Relaxed structures from a DFT study of an N vacancy near the interface of Si3N4 on Si(111)

They can include metastable forms and reference structures, such as a clean host or a free molecule. Learned potentials proposed many of the starting structures, and made any amorphous part.

A periodic cell (H25N82Si172, charge +1), relaxed in r2SCAN:
279
Lattice="11.5491 0 0 0 13.3358 0 -0.9832 0.6514 26.3475" pbc="T T T"
Si 1.684 3.311 0.41
Si 7.476 6.465 0.446
Si 11.181 6.662 0.451
Si 3.637 6.895 0.556
Si 1.787 10.147 0.648
Si 11.322 0.24 0.7
Si 5.336 3.584 0.729
Si 5.682 10.169 0.716
Si 3.587 0.11 0.812
Si 9.322 10.21 0.939
Si 9.442 3.337 0.961
Si 1.678 5.634 1.139
Si 7.618 0.194 1.218
Si 11.325 8.975 1.275
Si 7.482 8.818 1.373
Si 3.541 2.337 1.546
Si 5.478 5.752 1.526
Si 3.685 9.068 1.453
Si 1.645 12.347 1.511
Si 7.332 2.487 1.63
Si 9.375 5.624 1.571
Si 5.581 12.374 1.555
Si 11.407 2.35 1.675
Si 9.528 12.368 1.846
Si 1.698 5.669 3.641
Si 11.346 9.002 3.727
Si 3.652 9.045 3.814
Si 7.465 8.968 3.783
Si 3.589 2.376 3.901
Si 5.54 5.746 3.889
Si 9.384 5.696 3.915
Si 1.669 12.382 3.882
Si 5.539 12.406 3.897
Si 7.433 2.429 3.963
Si 11.352 2.361 3.997
Si 9.476 12.37 4.12
Si 1.713 7.886 4.529
Si 3.591 4.611 4.622
Si 11.346 4.612 4.632
Si 9.414 7.936 4.612
Si 7.459 11.231 4.612
Si 3.614 11.264 4.611
Si 1.706 1.248 4.747
Si 5.521 1.29 4.706
Si 9.373 1.298 4.747
Si 7.445 4.634 4.724
Si 5.54 7.951 4.679
Si -0.173 11.19 4.715
Si 1.704 7.908 6.929
Si -0.244 4.611 7.002
Si 3.597 4.608 7.017
Si 9.384 7.943 6.981
Si 5.522 7.962 7.033
Si 3.61 11.28 6.958
Si 7.427 11.277 6.985
Si 1.693 1.278 7.091
Si 5.524 1.302 7.059
Si 9.357 1.291 7.095
Si 7.453 4.633 7.066
Si -0.211 11.266 7.051
Si -0.231 6.829 7.75
Si 1.713 10.141 7.73
Si 9.362 10.175 7.722
Si 1.658 3.52 7.844
Si 3.611 6.816 7.81
Si 7.44 6.855 7.807
Si 5.508 10.189 7.81
Si -0.249 13.519 7.844
Si 3.622 13.477 7.799
Si 5.537 3.53 7.866
Si 9.37 3.509 7.859
Si 7.416 13.498 7.857
Si 9.339 10.191 10.047
Si -0.242 6.834 10.1
Si 1.693 10.188 10.055
Si 3.622 13.482 10.132
Si 1.629 3.541 10.221
Si 9.34 3.5 10.234
Si 3.621 6.807 10.187
Si 7.406 6.853 10.159
Si 5.486 10.204 10.175
Si -0.261 13.569 10.213
Si 5.554 3.547 10.258
Si 7.389 13.503 10.251
Si -0.26 9.093 10.714
Si 3.592 2.385 10.814
Si 9.347 5.757 10.874
Si 3.555 9.041 10.875
Si 7.429 9.086 10.866
Si 1.683 12.409 10.877
Si 9.361 12.389 10.87
Si 1.668 5.777 11.009
Si 7.433 2.374 11.141
Si -0.295 2.461 11.121
Si 5.539 5.761 11.148
Si 5.461 12.382 11.113
Si -0.308 9.114 13
Si 3.553 2.403 13.104
Si 9.336 5.838 13.194
Si 3.451 9.088 13.196
Si 7.364 9.126 13.189
Si 9.344 12.384 13.189
Si 1.635 12.481 13.212
Si 1.742 5.847 13.397
Si 7.43 2.357 13.605
Si -0.34 2.598 13.562
Si 5.57 5.809 13.618
Si 5.365 12.358 13.552
Si 9.332 8.08 13.872
Si -0.248 11.29 13.879
Si 1.619 1.393 14.017
Si 7.421 11.301 14.029
Si 3.61 4.53 14.076
Si 1.492 8.102 14.086
Si 5.404 8.193 14.111
Si -0.277 5.062 14.211
Si 3.341 11.174 14.201
Si 9.471 1.1 14.287
Si 5.277 1.274 14.272
Si 7.615 4.696 14.346
H 7.624 11.132 15.5
N 9.639 8.238 15.594
N 0.054 11.252 15.628
N 1.898 1.468 15.732
H 7.201 2.129 15.734
N 3.461 3.915 15.674
N 5.373 8.924 15.699
N -0.559 5.885 15.842
N 0.989 8.469 15.808
N 2.925 10.543 15.853
N 9.723 13.612 15.867
N 4.736 1.309 16.003
N 8.105 4.795 16.045
H 9.341 9.138 15.961
Si 3.278 2.276 16.285
Si -0.463 7.638 16.315
H 6.193 8.698 16.259
Si 1.254 10.153 16.329
H 1.486 0.78 16.366
H -0.289 3.159 16.687
Si 9.723 5.005 16.664
Si 4.224 9.712 16.731
Si 10.846 12.418 16.651
N 7.204 2.206 16.752
N 10.304 3.392 16.925
Si 7.116 3.905 17.238
Si 4.005 4.408 17.245
Si 8.635 13.373 17.197
Si 5.898 1.196 17.267
N 6.915 13.03 17.35
N 5.622 4.538 17.474
H 3.203 7.678 17.482
H 8.121 7.833 17.521
H 3.37 12.33 17.512
H 2.007 5.489 17.636
N 9.546 11.91 17.654
N 0.506 13.087 17.727
N 3.57 8.566 17.81
N 3.208 2.893 17.875
N 5.034 10.698 17.874
N 2.944 5.552 18.022
N 10.778 8.175 18.047
N 0.901 10.437 18.027
H 0.221 0.622 18.167
N 9.557 5.806 18.19
Si 6.428 11.563 18.178
Si 9.638 2.694 18.323
Si 9.223 7.436 18.389
N 9.272 1.025 18.467
N 3.086 12.299 18.485
N 8.16 3.58 18.641
N 7.695 10.407 18.564
Si 1.438 11.986 18.699
N 5.198 1.55 18.914
H 10.222 5.471 18.882
Si 0.01 9.362 19.043
Si 9.133 11.197 19.113
H 0.177 3.32 19.248
Si 4.364 8.441 19.309
Si 3.83 2.603 19.387
N 6.051 8.097 19.365
N -0.621 2.75 19.503
Si 4.232 11.418 19.498
H 7.352 1.059 19.6
Si 3.056 5.606 19.731
Si 7.238 9.25 19.67
N 5.806 12.203 19.697
Si 5.986 0.516 19.992
Si 8.82 0.592 20.015
H 1.865 1.485 19.998
N 8.419 7.809 19.976
N 10.235 10.171 20.003
N 3.647 7.157 20.142
Si 7.826 4.204 20.159
N 4.07 4.186 20.258
N 6.625 5.424 20.26
N 4.067 9.811 20.333
N 8.484 12.313 20.329
N 1.08 9.007 20.375
N 1.36 11.969 20.447
N 2.651 1.894 20.494
N 1.483 6.094 20.518
Si 6.8 7.024 20.459
Si 2.123 7.69 20.814
H 9.021 7.92 20.798
N 9.322 4.467 20.937
Si 10.377 3.087 21.081
N 9.103 1.741 21.208
N 6.804 3.272 21.214
Si 5.52 4.436 21.197
N 7.068 9.897 21.219
Si 2.928 12.269 21.341
Si 1.229 10.505 21.389
N 6.183 0.865 21.648
N 0.425 3.861 21.741
Si 7.547 11.5 21.683
Si 10.084 10.132 21.786
Si 0.68 5.535 21.909
Si 7.53 1.979 22.007
Si 3.662 9.579 22.054
Si 2.485 1.858 22.189
N 6.563 7.326 22.157
N 2.644 8.202 22.376
N 2.628 10.881 22.35
Si 9.501 4.978 22.521
N -0.828 6.187 22.515
N 0.012 10.489 22.527
Si 6.508 8.942 22.571
N 8.943 11.178 22.598
N 3.367 13.558 22.593
Si 5.257 13.303 22.741
N 9.527 8.703 22.766
N 5.241 4.995 22.856
N 6.214 11.909 22.859
N 0.965 1.71 23.104
N 4.965 9.461 23.108
H 2.605 5.473 23.159
N 3.537 2.67 23.317
N 10.105 3.437 23.285
N 8.123 5.417 23.324
N 1.668 5.844 23.313
Si 0.297 3.343 23.376
Si 6.537 6.079 23.383
Si 10.451 7.477 23.625
N 7.884 1.866 23.664
Si 1.922 7.519 23.785
Si 8.811 9.934 23.804
Si 4.538 3.9 24.043
Si 5.788 10.654 24.032
N 0.381 8.222 24.111
N 7.18 9.592 24.072
Si 3.513 1.109 24.206
Si 0.119 9.955 24.171
N 5.156 0.65 24.315
Si 9.259 2.582 24.549
Si 6.53 1.634 24.704
Si 0.732 1.575 24.851
N 5.797 3.119 24.92
H 3.873 7.975 24.919
N 10.098 10.175 24.896
H 2.001 11.139 24.944
Si 8.427 5.651 25.006
N 0.769 3.345 25.065
N 6.795 6.389 25.144
N 9.703 6.859 25.117
H 6.461 3.82 25.237
N 2.941 7.646 25.159
N 1.083 10.835 25.25
N 10.49 1.353 25.284
H 3.321 5.496 25.342
H 10.067 11.084 25.34
H 5 12.285 25.303
N 2.276 0.859 25.379
N 3.92 4.682 25.411
N 4.969 11.267 25.366
N 8.704 3.976 25.552
H 7.856 13.437 25.665
H 8.117 11.296 25.864
N 7.351 0.927 25.974

A periodic cell (H25N82Si172, charge +1), relaxed in r2SCAN:
279
Lattice="11.5491 0 0 0 13.3358 0 -0.9832 0.6514 26.3475" pbc="T T T"
Si 7.509 6.489 0.445
Si 1.653 3.35 0.479
Si 11.227 6.712 0.457
Si 3.704 6.991 0.56
Si 1.819 10.207 0.625
Si 11.291 0.267 0.662
Si 5.323 3.619 0.738
Si 5.721 10.204 0.726
Si 3.594 0.164 0.759
Si 9.464 3.354 0.877
Si 9.344 10.233 0.912
Si 1.728 5.692 1.131
Si 7.638 0.251 1.194
Si 11.361 9.023 1.251
Si 7.511 8.841 1.378
Si 9.416 5.642 1.537
Si 5.508 5.787 1.519
Si 3.706 9.136 1.482
Si 1.653 12.404 1.477
Si 5.596 12.427 1.514
Si 3.54 2.367 1.56
Si 7.342 2.541 1.609
Si 11.384 2.364 1.678
Si 9.525 12.392 1.82
Si 1.728 5.696 3.634
Si 11.367 9.024 3.706
Si 7.486 8.98 3.782
Si 3.666 9.08 3.831
Si 3.598 2.39 3.904
Si 7.451 2.453 3.945
Si 9.409 5.698 3.89
Si 5.561 5.767 3.883
Si 1.677 12.408 3.854
Si 5.553 12.428 3.861
Si 11.349 2.372 3.995
Si 9.483 12.388 4.096
Si 1.728 7.908 4.527
Si 3.613 4.627 4.615
Si 11.371 4.625 4.62
Si 9.439 7.941 4.589
Si 7.468 11.249 4.592
Si 3.625 11.301 4.6
Si 1.711 1.263 4.739
Si 5.539 1.304 4.686
Si 9.376 1.309 4.744
Si 7.466 4.651 4.715
Si 5.556 7.969 4.677
Si -0.162 11.212 4.689
Si 1.715 7.91 6.925
Si 3.62 11.294 6.946
Si 5.539 1.3 7.04
Si -0.23 4.609 6.995
Si 3.61 4.606 7.007
Si 9.403 7.938 6.962
Si 5.536 7.964 7.03
Si -0.202 11.274 7.025
Si 7.438 11.282 6.966
Si 1.699 1.28 7.085
Si 9.363 1.291 7.092
Si 7.468 4.632 7.056
Si -0.218 6.825 7.747
Si 1.719 10.148 7.708
Si 9.377 10.174 7.692
Si 1.672 3.518 7.842
Si 3.622 6.81 7.799
Si 7.458 6.853 7.793
Si 5.518 10.196 7.793
Si -0.242 13.52 7.837
Si 3.633 13.485 7.792
Si 5.55 3.521 7.85
Si 9.38 3.508 7.856
Si 7.424 13.496 7.852
Si 1.694 10.181 10.031
Si 9.354 10.18 10.015
Si -0.233 6.815 10.1
Si 7.423 6.835 10.144
Si 3.631 13.474 10.127
Si 1.639 3.525 10.222
Si 5.564 3.517 10.24
Si 9.341 3.484 10.236
Si 3.629 6.781 10.173
Si 5.496 10.196 10.157
Si 7.394 13.49 10.247
Si -0.257 13.558 10.207
Si -0.253 9.078 10.7
Si 3.602 2.369 10.83
Si 3.557 9.024 10.823
Si 7.446 9.074 10.826
Si 9.356 5.738 10.882
Si 1.689 12.4 10.864
Si 9.365 12.371 10.858
Si 1.676 5.758 11.014
Si -0.292 2.45 11.117
Si 5.555 5.725 11.114
Si 5.467 12.369 11.11
Si 7.434 2.354 11.157
Si -0.308 9.087 12.988
Si 3.56 2.368 13.127
Si 3.446 9.036 13.133
Si 7.378 9.09 13.141
Si 9.342 5.8 13.207
Si 9.338 12.352 13.176
Si 1.637 12.462 13.2
Si 1.741 5.805 13.41
Si 7.419 2.311 13.64
Si -0.347 2.568 13.56
Si 5.594 5.731 13.571
Si 5.367 12.323 13.553
Si 9.335 8.046 13.865
Si -0.247 11.268 13.857
Si 1.617 1.376 14.027
Si 5.414 8.092 13.973
Si 7.419 11.253 14.016
Si 3.621 4.497 14.09
Si 1.488 8.064 14.067
Si 3.344 11.12 14.143
Si -0.281 5.025 14.239
Si 9.46 1.071 14.275
Si 5.252 1.221 14.337
Si 7.639 4.637 14.373
H 7.623 11.064 15.485
N 9.636 8.207 15.588
N 5.369 8.74 15.581
N 0.062 11.242 15.606
N 1.878 1.494 15.74
N 3.498 3.906 15.699
H 7.006 2.097 15.816
N 0.98 8.435 15.793
N 2.931 10.449 15.782
N -0.572 5.841 15.875
N 9.728 13.611 15.856
H 9.338 9.108 15.955
N 4.697 1.249 16.068
N 8.129 4.706 16.079
H 6.163 8.48 16.163
Si 3.268 2.272 16.317
Si -0.47 7.605 16.316
Si 1.249 10.121 16.293
H 1.427 0.841 16.388
Si 4.244 9.564 16.573
Si 10.843 12.408 16.631
Si 9.734 4.959 16.74
N 7.104 2.172 16.83
H -0.258 3.108 16.821
N 10.38 3.401 17.152
Si 8.637 13.392 17.187
Si 7.091 3.866 17.281
Si 3.994 4.412 17.284
N 6.924 12.991 17.323
Si 5.832 1.118 17.39
H 3.371 12.271 17.375
N 5.613 4.547 17.539
H 3.167 7.61 17.453
H 8.134 7.829 17.531
H 1.968 5.423 17.649
N 5.14 10.567 17.638
N 9.552 11.921 17.65
N 3.619 8.478 17.732
N 0.517 13.106 17.684
N 3.165 2.92 17.9
N 2.896 5.563 18.037
N 10.787 8.16 18.047
N 0.894 10.436 17.987
Si 6.487 11.51 18.099
H 0.137 0.555 18.209
N 9.532 5.797 18.236
N 3.104 12.127 18.345
Si 9.231 7.433 18.404
N 9.239 1.011 18.489
Si 9.632 2.661 18.477
N 7.736 10.36 18.527
Si 1.443 11.993 18.633
N 8.13 3.561 18.689
N 4.973 1.385 18.998
H 10.139 5.439 18.967
Si 0.017 9.372 19.016
Si 4.293 11.108 19.075
Si 9.135 11.214 19.117
Si 4.398 8.349 19.238
N 6.086 8.083 19.349
Si 3.723 2.581 19.433
H 7.042 0.998 19.583
N 5.668 12.035 19.551
H -0.036 3.385 19.727
Si 3.004 5.624 19.749
Si 7.268 9.245 19.669
N -0.725 2.646 19.834
Si 8.393 0.585 19.891
N 8.435 7.798 19.997
N 10.271 10.195 19.982
N 3.658 7.15 20.142
H 1.755 1.475 20.176
Si 7.671 4.172 20.173
N 4.07 9.777 20.178
Si 5.074 13.484 20.204
N 3.949 4.196 20.31
N 6.53 5.43 20.282
N 1.125 9.078 20.327
N 8.392 12.277 20.302
N 1.451 12.11 20.367
Si 6.806 7.018 20.465
N 2.56 1.919 20.617
N 1.492 6.167 20.601
Si 2.157 7.777 20.812
H 9.034 7.931 20.82
N 9.172 4.411 20.973
N 8.756 1.592 21.212
Si 9.881 2.839 21.246
N 6.601 3.243 21.184
Si 5.406 4.467 21.227
N 7.095 9.906 21.212
Si 1.336 10.623 21.3
Si 2.982 12.589 21.33
N 5.922 0.757 21.627
Si 7.609 11.501 21.703
Si 10.192 10.143 21.757
Si 7.206 1.878 21.946
Si 3.763 9.689 21.944
N 1.066 3.953 22.104
Si 0.938 5.625 22.109
N 2.791 11.026 22.113
Si 2.149 2.588 22.173
N 6.574 7.338 22.153
N 2.705 8.377 22.336
Si 9.515 5.024 22.473
N 0.131 10.554 22.475
N -0.684 6.074 22.624
Si 6.548 8.953 22.552
N 9.023 11.139 22.565
N 9.651 8.678 22.725
N 3.467 13.351 22.809
N 5.215 5.054 22.887
Si 5.236 13.242 22.921
N 5.029 9.545 23.045
N 6.358 11.945 22.96
N 10.104 3.338 23.058
N 0.893 1.752 23.157
N 3.482 2.757 23.295
N 8.18 5.504 23.31
H 2.841 5.751 23.285
Si 6.554 6.102 23.386
Si 0.261 3.368 23.481
N 1.894 6.089 23.455
N 7.74 1.926 23.593
Si 10.567 7.482 23.644
Si 2.072 7.753 23.818
Si 8.884 9.891 23.76
Si 5.891 10.658 24.048
Si 3.435 1.157 24.08
Si 4.483 3.96 24.072
N 0.463 8.306 24.103
N 7.252 9.545 24.055
Si 0.178 10.037 24.134
N 5.112 0.757 24.419
Si 9.175 2.532 24.46
Si 6.464 1.741 24.734
Si 0.677 1.582 24.87
N 10.153 10.205 24.857
H 2.008 11.314 24.924
N 5.774 3.247 24.962
Si 8.482 5.7 24.997
H 3.976 8.326 25.012
N 0.635 3.386 25.148
N 6.835 6.406 25.144
N 9.768 6.904 25.119
N 10.414 1.34 25.227
H 6.451 3.964 25.196
N 3.053 7.947 25.196
N 1.123 10.922 25.225
H 10.075 11.128 25.267
H 4.995 12.27 25.285
N 2.241 0.943 25.354
N 3.827 4.711 25.438
H 3.013 5.31 25.395
N 5.045 11.252 25.375
N 8.766 3.989 25.455
H 7.838 13.545 25.603
H 8.137 11.306 25.835
N 7.399 1.057 25.956

A periodic cell (H25N82Si172, charge +1), relaxed in r2SCAN:
279
Lattice="11.5491 0 0 0 13.3358 0 -0.9832 0.6514 26.3475" pbc="T T T"
Si 1.614 3.376 0.481
Si 7.434 6.502 0.456
Si 11.149 6.682 0.471
Si 3.622 6.921 0.577
Si 11.208 0.294 0.709
Si 5.288 3.603 0.705
Si 1.792 10.176 0.669
Si 5.693 10.207 0.708
Si 3.482 0.175 0.76
Si 9.328 10.231 0.929
Si 9.368 3.362 0.95
Si 7.479 0.168 1.141
Si 1.648 5.68 1.172
Si 11.324 8.995 1.278
Si 7.478 8.852 1.382
Si 5.449 5.761 1.536
Si 3.693 9.097 1.46
Si 1.564 12.391 1.488
Si 3.493 2.377 1.553
Si 7.278 2.471 1.583
Si 9.33 5.646 1.572
Si 5.455 12.401 1.55
Si 11.335 2.395 1.699
Si 9.426 12.416 1.801
Si 1.675 5.695 3.659
Si 11.328 9.018 3.726
Si 7.45 8.987 3.787
Si 3.641 9.059 3.818
Si 3.559 2.394 3.902
Si 7.395 2.426 3.927
Si 9.356 5.71 3.915
Si 5.516 5.754 3.894
Si 1.628 12.402 3.862
Si 5.481 12.414 3.89
Si 11.308 2.383 4.011
Si 9.425 12.397 4.081
Si 1.697 7.909 4.534
Si 3.567 4.625 4.628
Si 11.321 4.633 4.639
Si 9.398 7.95 4.611
Si 3.568 11.277 4.612
Si 7.42 11.254 4.598
Si 1.672 1.264 4.738
Si 5.489 1.297 4.699
Si 9.333 1.312 4.743
Si 7.422 4.63 4.707
Si 5.528 7.961 4.678
Si 11.331 11.216 4.688
Si 1.696 7.92 6.93
Si -0.256 4.623 7.006
Si 3.586 4.615 7.017
Si 5.518 7.967 7.03
Si 9.378 7.952 6.978
Si -0.234 11.281 7.028
Si 3.589 11.286 6.956
Si 7.412 11.288 6.973
Si 1.677 1.286 7.084
Si 5.513 1.304 7.052
Si 9.338 1.297 7.091
Si 7.444 4.631 7.051
Si 1.689 10.154 7.72
Si 9.35 10.186 7.713
Si 1.648 3.527 7.84
Si -0.236 6.841 7.752
Si 3.605 6.823 7.804
Si 7.438 6.855 7.794
Si 5.496 10.197 7.798
Si -0.264 13.527 7.839
Si 3.608 13.484 7.792
Si 5.53 3.53 7.855
Si 9.36 3.514 7.856
Si 7.405 13.502 7.858
Si 1.689 10.193 10.044
Si 9.348 10.197 10.039
Si -0.234 6.84 10.102
Si 7.419 6.85 10.145
Si 3.626 13.481 10.125
Si 1.635 3.543 10.215
Si 5.564 3.538 10.243
Si 9.346 3.501 10.231
Si 3.628 6.805 10.176
Si 5.495 10.204 10.163
Si -0.259 13.57 10.211
Si 7.398 13.501 10.253
Si -0.255 9.097 10.722
Si 3.6 2.384 10.804
Si 3.558 9.044 10.847
Si 7.443 9.085 10.848
Si 9.359 5.759 10.874
Si 1.687 12.41 10.872
Si 9.37 12.387 10.885
Si 1.678 5.778 11.004
Si 7.445 2.371 11.141
Si -0.287 2.462 11.115
Si 5.553 5.75 11.119
Si 5.469 12.38 11.101
Si -0.279 9.114 13.013
Si 3.58 2.396 13.093
Si 9.368 5.833 13.195
Si 3.479 9.077 13.165
Si 7.402 9.113 13.17
Si 9.377 12.371 13.21
Si 1.663 12.472 13.21
Si 1.77 5.842 13.392
Si 5.397 12.352 13.537
Si 7.466 2.345 13.608
Si -0.308 2.595 13.556
Si 5.605 5.774 13.575
Si 9.368 8.072 13.885
Si -0.208 11.285 13.906
Si 1.651 1.386 14.008
Si 5.438 8.139 14.031
Si 7.444 11.283 14.027
Si 3.639 4.523 14.06
Si 1.528 8.097 14.083
Si -0.245 5.058 14.215
Si 3.384 11.161 14.178
Si 9.523 1.092 14.3
Si 5.307 1.266 14.259
Si 7.654 4.683 14.341
H 7.622 11.099 15.502
N 9.683 8.234 15.609
N 5.402 8.792 15.648
N 1.928 1.472 15.724
H 7.229 2.13 15.736
N 3.502 3.919 15.662
N 0.13 11.261 15.656
N -0.524 5.881 15.847
N 1.038 8.466 15.815
N 2.992 10.509 15.836
N 9.815 13.621 15.888
N 4.759 1.294 15.989
N 8.143 4.787 16.041
H 9.384 9.134 15.976
H 6.182 8.49 16.228
Si 3.309 2.284 16.271
Si -0.416 7.632 16.323
Si 1.321 10.144 16.339
H 1.529 0.784 16.362
Si 4.288 9.627 16.648
H -0.253 3.158 16.729
Si 9.758 5.002 16.674
Si -0.613 12.429 16.688
N 7.219 2.215 16.754
N 10.341 3.397 16.967
Si 7.139 3.914 17.236
Si 4.033 4.413 17.242
Si 8.714 13.385 17.206
Si 5.918 1.2 17.257
N 6.988 13.028 17.327
N 5.65 4.563 17.465
H 3.221 7.671 17.508
H 8.19 7.876 17.549
H 2.022 5.472 17.624
H 3.505 12.483 17.575
N 5.175 10.624 17.746
N 9.627 11.926 17.68
N 3.644 8.548 17.801
N 0.607 13.07 17.795
N 3.237 2.902 17.856
N 2.957 5.561 18.011
N 10.844 8.173 18.064
N 1.002 10.427 18.052
Si 6.553 11.54 18.12
H 0.334 0.613 18.228
N 9.583 5.81 18.191
Si 9.665 2.715 18.369
Si 9.283 7.437 18.41
N 9.319 1.038 18.483
N 3.206 12.251 18.518
N 8.168 3.588 18.649
N 7.795 10.396 18.572
Si 1.555 11.962 18.743
N 5.169 1.518 18.89
H 10.137 5.408 18.941
Si 0.095 9.352 19.057
Si 9.223 11.205 19.138
Si 4.389 11.21 19.217
Si 4.422 8.408 19.306
Si 3.773 2.591 19.403
H 0.203 3.286 19.352
N 6.111 8.123 19.38
H 7.363 0.989 19.497
N -0.641 2.779 19.589
N 5.796 12.149 19.608
Si 3.065 5.597 19.723
Si 7.332 9.245 19.692
Si 5.992 13.803 19.92
Si 8.823 0.606 20.021
H 2.023 1.188 20.011
N 8.47 7.784 20
N 10.34 10.179 20.015
N 3.698 7.141 20.14
Si 7.786 4.192 20.165
N 4.041 4.176 20.253
N 6.592 5.422 20.269
N 4.113 9.842 20.294
N 8.552 12.312 20.346
N 1.178 9.009 20.385
N 2.551 1.926 20.471
N 1.519 6.108 20.536
Si 6.816 7.016 20.474
N 1.644 11.956 20.49
Si 2.194 7.685 20.84
H 9.068 7.89 20.828
N 9.276 4.506 20.936
N 9.054 1.76 21.218
Si 10.326 3.109 21.162
N 6.747 3.249 21.199
Si 5.482 4.427 21.206
N 7.201 9.907 21.235
Si 1.386 10.495 21.411
N 6.239 0.764 21.558
Si 7.733 11.491 21.745
Si 2.954 12.427 21.738
N 0.41 3.893 21.806
Si 10.221 10.102 21.798
Si 0.692 5.559 21.924
Si 7.469 1.948 21.987
Si 3.779 9.602 22.073
Si 2.088 1.984 22.173
N 6.535 7.339 22.154
N 2.751 8.22 22.386
N 2.744 10.87 22.441
Si 9.422 5.048 22.509
N -0.827 6.182 22.539
N 0.149 10.462 22.529
Si 5.282 13.028 22.486
Si 6.616 8.951 22.578
N 9.125 11.164 22.619
N 2.498 13.703 22.7
N 9.621 8.692 22.762
N 5.189 4.978 22.864
N 6.501 11.918 22.943
H 2.616 5.468 23.149
N 5.097 9.533 23.089
N 0.603 1.868 23.166
N 3.305 2.718 23.253
N 9.951 3.509 23.265
N 8.063 5.496 23.323
N 1.698 5.881 23.31
Si 6.46 6.093 23.398
Si 0.127 3.487 23.481
N 7.75 1.858 23.656
Si 10.5 7.468 23.658
Si 1.99 7.534 23.793
Si 8.927 9.916 23.812
Si 3.286 1.096 24.03
Si 4.389 3.851 24.003
N 4.912 13.856 23.984
N 0.441 8.211 24.124
N 7.303 9.555 24.09
Si 5.956 10.674 24.065
Si 0.214 9.95 24.188
Si 6.301 1.453 24.548
Si 9.106 2.616 24.528
Si 0.56 1.662 24.878
N 5.565 2.926 24.862
N 10.196 10.162 24.915
Si 8.366 5.694 25.008
H 3.913 8.02 24.98
H 2.068 11.158 24.996
N 0.603 3.453 25.149
N 9.691 6.872 25.127
H 6.252 3.579 25.237
N 6.738 6.438 25.151
N 2.984 7.66 25.181
H 4.926 12.264 25.204
N 10.322 1.425 25.308
H 3.442 5.609 25.315
N 1.153 10.831 25.279
H 10.15 11.083 25.335
N 2.139 0.966 25.362
N 3.9 4.708 25.39
N 5.067 11.265 25.368
N 8.586 4.006 25.538
H 7.637 13.267 25.598
N 7.024 0.698 25.846
H 8.165 11.275 25.836
